Relaxed crystal structures

GdBi31O16Se32 (P4mm), relaxed in r2SCAN+rVV10:
{"group": "P4mm", "cell": {"a": 11.427, "c": 14.6}, "sites": [["Bi", "1a", 0, 0, 0.0835], ["Bi", "4d", 0.2509, 0.2509, 0.0825], ["Bi", "2c", 0.5, 0, 0.0808], ["Bi", "1b", 0.5, 0.5, 0.0822], ["Bi", "4e", 0.2456, 0, 0.9146], ["Bi", "4f", 0.2487, 0.5, 0.9155], ["Gd", "1a", 0, 0, 0.6255], ["Bi", "4d", 0.2501, 0.2501, 0.6363], ["Bi", "2c", 0.5, 0, 0.6343], ["Bi", "1b", 0.5, 0.5, 0.6366], ["Bi", "4e", 0.2509, 0, 0.3637], ["Bi", "4f", 0.2505, 0.5, 0.3629], ["O", "4d", 0.1252, 0.1252, -0.0002], ["O", "4d", 0.3749, 0.3749, -0.0008], ["O", "8g", 0.375, 0.1253, -0.0011], ["Se", "1a", 0, 0, 0.4107], ["Se", "4d", 0.25, 0.25, 0.3995], ["Se", "2c", 0.5, 0, 0.3988], ["Se", "1b", 0.5, 0.5, 0.3995], ["Se", "4e", 0.2477, 0, 0.5999], ["Se", "4f", 0.2503, 0.5, 0.6001], ["Se", "1a", 0, 0, 0.8135], ["Se", "4d", 0.25, 0.25, 0.8165], ["Se", "2c", 0.5, 0, 0.8147], ["Se", "1b", 0.5, 0.5, 0.8163], ["Se", "4e", 0.2488, 0, 0.1836], ["Se", "4f", 0.2502, 0.5, 0.1828]]}

GdBi31O16Se31S (P4mm), relaxed in r2SCAN+rVV10:
{"group": "P4mm", "cell": {"a": 11.42, "c": 14.573}, "sites": [["Bi", "1a", 0, 0, 0.0835], ["Bi", "4d", 0.2508, 0.2508, 0.0821], ["Bi", "2c", 0.5, 0, 0.0803], ["Bi", "1b", 0.5, 0.5, 0.0815], ["Bi", "4e", 0.2451, 0, 0.914], ["Bi", "4f", 0.2487, 0.5, 0.9145], ["Gd", "1a", 0, 0, 0.6404], ["Bi", "4d", 0.2501, 0.2501, 0.635], ["Bi", "2c", 0.5, 0, 0.634], ["Bi", "1b", 0.5, 0.5, 0.6354], ["Bi", "4e", 0.2497, 0, 0.3643], ["Bi", "4f", 0.2502, 0.5, 0.3625], ["O", "4d", 0.1251, 0.1251, -0.0007], ["O", "4d", 0.3748, 0.3748, -0.0016], ["O", "8g", 0.3746, 0.1248, -0.0019], ["Se", "1a", 0, 0, 0.4144], ["Se", "4d", 0.2501, 0.2501, 0.3993], ["Se", "2c", 0.5, 0, 0.3987], ["Se", "1b", 0.5, 0.5, 0.3987], ["Se", "4e", 0.2465, 0, 0.6013], ["Se", "4f", 0.2502, 0.5, 0.5995], ["S", "1a", 0, 0, 0.8183], ["Se", "4d", 0.2498, 0.2498, 0.8156], ["Se", "2c", 0.5, 0, 0.8147], ["Se", "1b", 0.5, 0.5, 0.8156], ["Se", "4e", 0.2485, 0, 0.1837], ["Se", "4f", 0.2501, 0.5, 0.182]]}

LaGdBi30O16Se32 (Pm), relaxed in r2SCAN+rVV10:
{"group": "Pm", "cell": {"a": 11.44, "b": 11.442, "c": 14.601, "beta": 89.94}, "sites": [["Bi", "1a", 0, 0, 0.0835], ["Bi", "1a", 0.501, 0, 0.0814], ["Bi", "1b", 0.0001, 0.5, 0.0827], ["Bi", "1b", 0.4994, 0.5, 0.084], ["Bi", "2c", 0.2502, 0.2512, 0.083], ["Bi", "2c", 0.749, 0.2503, 0.0842], ["La", "1a", 0.2479, 0, 0.9109], ["Bi", "1a", 0.7549, 0, 0.9159], ["Bi", "2c", -0.0003, 0.2468, 0.9169], ["Bi", "1b", 0.2492, 0.5, 0.9168], ["Bi", "1b", 0.7516, 0.5, 0.917], ["Bi", "2c", 0.5009, 0.2499, 0.9176], ["Gd", "1a", -0.0006, 0, 0.626], ["Bi", "1a", 0.4996, 0, 0.6334], ["Bi", "1b", -0.0011, 0.5, 0.6358], ["Bi", "1b", 0.5, 0.5, 0.6381], ["Bi", "2c", 0.2496, 0.2509, 0.6353], ["Bi", "2c", 0.7495, 0.2502, 0.6378], ["Bi", "1a", 0.2499, 0, 0.3632], ["Bi", "1a", 0.7483, 0, 0.3649], ["Bi", "2c", -0.0011, 0.2511, 0.3651], ["Bi", "1b", 0.2497, 0.5, 0.3641], ["Bi", "1b", 0.7488, 0.5, 0.364], ["Bi", "2c", 0.4996, 0.2508, 0.3641], ["O", "2c", 0.122, 0.1287, 0.001], ["O", "2c", 0.3777, 0.128, -0.0002], ["O", "2c", 0.6257, 0.125, 0], ["O", "2c", 0.8737, 0.1248, 0.0007], ["O", "2c", 0.1252, 0.3759, 0.0001], ["O", "2c", 0.3746, 0.3759, 0.0003], ["O", "2c", 0.6247, 0.3747, 0.0011], ["O", "2c", 0.8748, 0.3749, 0.0008], ["Se", "1a", -0.0008, 0, 0.4111], ["Se", "1a", 0.4989, 0, 0.3992], ["Se", "1b", -0.0006, 0.5, 0.4], ["Se", "1b", 0.4993, 0.5, 0.4005], ["Se", "2c", 0.2494, 0.2498, 0.3999], ["Se", "2c", 0.7493, 0.25, 0.4006], ["Se", "1a", 0.2469, 0, 0.6007], ["Se", "1a", 0.7515, 0, 0.601], ["Se", "2c", -0.0007, 0.2477, 0.6011], ["Se", "1b", 0.2497, 0.5, 0.6012], ["Se", "1b", 0.7491, 0.5, 0.601], ["Se", "2c", 0.4995, 0.2504, 0.6009], ["Se", "1a", -0.0014, 0, 0.8135], ["Se", "1a", 0.4999, 0, 0.8142], ["Se", "1b", -0.0012, 0.5, 0.816], ["Se", "1b", 0.5009, 0.5, 0.8176], ["Se", "2c", 0.2499, 0.2524, 0.8159], ["Se", "2c", 0.7495, 0.2509, 0.8176], ["Se", "1a", 0.2485, 0, 0.183], ["Se", "1a", 0.7508, 0, 0.1847], ["Se", "2c", -0.0006, 0.2491, 0.1852], ["Se", "1b", 0.2498, 0.5, 0.1839], ["Se", "1b", 0.7494, 0.5, 0.184], ["Se", "2c", 0.4999, 0.2503, 0.1842]]}

Bi31CmO16Se32 (P4mm), relaxed in r2SCAN+rVV10:
{"group": "P4mm", "cell": {"a": 11.43, "c": 14.607}, "sites": [["Bi", "1a", 0, 0, 0.0835], ["Bi", "4d", 0.2509, 0.2509, 0.0826], ["Bi", "2c", 0.5, 0, 0.081], ["Bi", "1b", 0.5, 0.5, 0.0822], ["Bi", "4e", 0.2458, 0, 0.915], ["Bi", "4f", 0.2487, 0.5, 0.9157], ["Cm", "1a", 0, 0, 0.6258], ["Bi", "4d", 0.2502, 0.2502, 0.6363], ["Bi", "2c", 0.5, 0, 0.6345], ["Bi", "1b", 0.5, 0.5, 0.6367], ["Bi", "4e", 0.251, 0, 0.3634], ["Bi", "4f", 0.2506, 0.5, 0.363], ["O", "4d", 0.1253, 0.1253, 0.0001], ["O", "4d", 0.3749, 0.3749, -0.0007], ["O", "8g", 0.3751, 0.1253, -0.0009], ["Se", "1a", 0, 0, 0.4093], ["Se", "4d", 0.25, 0.25, 0.3995], ["Se", "2c", 0.5, 0, 0.3988], ["Se", "1b", 0.5, 0.5, 0.3996], ["Se", "4e", 0.2489, 0, 0.5997], ["Se", "4f", 0.2503, 0.5, 0.6002], ["Se", "1a", 0, 0, 0.8151], ["Se", "4d", 0.25, 0.25, 0.8165], ["Se", "2c", 0.5, 0, 0.8151], ["Se", "1b", 0.5, 0.5, 0.8165], ["Se", "4e", 0.249, 0, 0.1834], ["Se", "4f", 0.2503, 0.5, 0.183]]}

GdBi31O16Se32 (P1), relaxed in r2SCAN+rVV10:
{"group": "P1", "cell": {"a": 11.515, "b": 11.517, "c": 14.575, "alpha": 89.67, "beta": 89.55, "gamma": 89.58}, "sites": [["Gd", "1a", 0.0122, -0.0066, 0.0862], ["Bi", "1a", 0.5087, 0.0047, 0.0795], ["Bi", "1a", -0.0011, 0.4991, 0.0817], ["Bi", "1a", 0.4957, 0.538, 0.1068], ["Bi", "1a", 0.2497, 0.254, 0.0791], ["Bi", "1a", 0.7567, 0.2158, 0.1052], ["Bi", "1a", 0.239, 0.7636, 0.0889], ["Bi", "1a", 0.7514, 0.747, 0.0828], ["Bi", "1a", 0.2551, 0.0007, 0.9166], ["Bi", "1a", 0.7564, -0.0025, 0.9214], ["Bi", "1a", 0.0005, 0.2481, 0.922], ["Bi", "1a", 0.0015, 0.7509, 0.9156], ["Bi", "1a", 0.2525, 0.5055, 0.9202], ["Bi", "1a", 0.7812, 0.4964, 0.8982], ["Bi", "1a", 0.4692, 0.2532, 0.8933], ["Bi", "1a", 0.4981, 0.7518, 0.9225], ["Bi", "1a", 0.0056, 0.0002, 0.637], ["Bi", "1a", 0.4997, 0.0004, 0.6357], ["Bi", "1a", 0.001, 0.5014, 0.6281], ["Bi", "1a", 0.4964, 0.5, 0.6348], ["Bi", "1a", 0.2521, 0.2468, 0.6255], ["Bi", "1a", 0.7549, 0.2516, 0.6365], ["Bi", "1a", 0.2488, 0.7519, 0.6354], ["Bi", "1a", 0.75, 0.7517, 0.6388], ["Bi", "1a", 0.2338, -0.016, 0.3028], ["Bi", "1a", 0.7464, -0.0018, 0.3756], ["Bi", "1a", -0.0003, 0.2435, 0.3675], ["Bi", "1a", -0.0073, 0.744, 0.3651], ["Bi", "1a", 0.247, 0.4919, 0.3628], ["Bi", "1a", 0.7447, 0.5002, 0.3672], ["Bi", "1a", 0.4975, 0.2424, 0.368], ["Bi", "1a", 0.4927, 0.7494, 0.3761], ["O", "1a", 0.134, 0.12, 0.0027], ["O", "1a", 0.3832, 0.1201, -0.0049], ["O", "1a", 0.6452, 0.1081, 0.0133], ["O", "1a", 0.884, 0.1258, 0.0076], ["O", "1a", 0.1239, 0.3705, 0.004], ["O", "1a", 0.3562, 0.3607, -0.0125], ["Se", "1a", 0.621, 0.3749, 0.0046], ["O", "1a", 0.8913, 0.386, -0.0094], ["O", "1a", 0.1166, 0.6221, 0.0006], ["O", "1a", 0.3685, 0.6237, 0.0048], ["O", "1a", 0.6076, 0.645, 0.0142], ["O", "1a", 0.8697, 0.6262, -0.0014], ["O", "1a", 0.1233, 0.8688, -0.0022], ["O", "1a", 0.3691, 0.874, 0.0055], ["O", "1a", 0.6221, 0.8783, -0.002], ["O", "1a", 0.8753, 0.8762, 0.0037], ["Se", "1a", 0.0191, -0.001, 0.3936], ["Se", "1a", 0.5054, 0.0004, 0.4026], ["Se", "1a", -0.0004, 0.4998, 0.3958], ["Se", "1a", 0.4989, 0.5015, 0.3953], ["Se", "1a", 0.2518, 0.2502, 0.3949], ["Se", "1a", 0.7526, 0.2509, 0.3959], ["Se", "1a", 0.2465, 0.7634, 0.388], ["Se", "1a", 0.749, 0.7508, 0.4044], ["Se", "1a", 0.2543, 0.0011, 0.5916], ["Se", "1a", 0.7544, 0.0013, 0.6054], ["Se", "1a", 0.0023, 0.2499, 0.5978], ["Se", "1a", 0.0001, 0.7516, 0.5991], ["Se", "1a", 0.2503, 0.5031, 0.5963], ["Se", "1a", 0.7503, 0.5014, 0.6071], ["Se", "1a", 0.5028, 0.2511, 0.6067], ["Se", "1a", 0.5001, 0.7507, 0.6043], ["Se", "1a", 0.0054, -0.0026, 0.8167], ["Se", "1a", 0.5015, -0.0016, 0.8165], ["Se", "1a", 0.0118, 0.5011, 0.8097], ["Se", "1a", 0.4952, 0.4993, 0.8155], ["Se", "1a", 0.2401, 0.2461, 0.8078], ["Se", "1a", 0.755, 0.2525, 0.8168], ["Se", "1a", 0.2463, 0.7511, 0.8152], ["Se", "1a", 0.7471, 0.7525, 0.8192], ["O", "1a", 0.1872, -0.0476, 0.1692], ["Se", "1a", 0.7592, 0.9873, 0.1923], ["Se", "1a", 0.0085, 0.2347, 0.1862], ["Se", "1a", -0.0084, 0.7459, 0.1837], ["Se", "1a", 0.244, 0.4934, 0.1821], ["Se", "1a", 0.7433, 0.5034, 0.1873], ["Se", "1a", 0.4995, 0.2408, 0.1883], ["Se", "1a", 0.4867, 0.7692, 0.1941]]}
